Relaxed crystal structures

Y2Ir2Si (C2/c), relaxed in r2SCAN:
{"group": "C2/c", "cell": {"a": 9.752, "b": 5.485, "c": 7.541, "beta": 102.01}, "sites": [["Y", "8f", 0.1496, 0.1362, 0.1494], ["Ir", "8f", 0.1285, 0.3644, 0.5051], ["Si", "4e", 0, 0.6085, 0.25]]}

Y8Ir8Si4N (P-1), no spin, relaxed in r2SCAN:
{"group": "P-1", "cell": {"a": 10.34, "b": 5.57, "c": 7.348, "alpha": 86.65, "beta": 103.25, "gamma": 95.98}, "sites": [["N", "1a", 0, 0, 0], ["Y", "2i", 0.8949, 0.8967, 0.6643], ["Y", "2i", 0.5938, 0.8849, 0.8541], ["Y", "2i", 0.6076, 0.6186, 0.3495], ["Y", "2i", 0.9019, 0.6323, 0.1409], ["Ir", "2i", 0.8408, 0.1486, 0.0224], ["Ir", "2i", 0.6175, 0.1164, 0.5027], ["Ir", "2i", 0.6179, 0.3987, 0.9895], ["Ir", "2i", 0.8808, 0.4091, 0.5117], ["Si", "2i", 0.7443, 0.3818, 0.7455], ["Si", "2i", 0.7364, 0.1732, 0.266]]}

Y8Ir8Si4B (P-1), no spin, relaxed in r2SCAN:
{"group": "P-1", "cell": {"a": 10.236, "b": 5.562, "c": 7.535, "alpha": 86.68, "beta": 103.06, "gamma": 94.22}, "sites": [["B", "1a", 0, 0, 0], ["Y", "2i", 0.8905, 0.8958, 0.6509], ["Y", "2i", 0.5926, 0.8789, 0.8478], ["Y", "2i", 0.6038, 0.618, 0.3505], ["Y", "2i", 0.9, 0.6137, 0.1543], ["Ir", "2i", 0.8377, 0.1373, 0.0166], ["Ir", "2i", 0.6168, 0.1147, 0.5], ["Ir", "2i", 0.6157, 0.3958, 0.9961], ["Ir", "2i", 0.8778, 0.405, 0.5123], ["Si", "2i", 0.7385, 0.3731, 0.7438], ["Si", "2i", 0.7388, 0.1686, 0.2689]]}
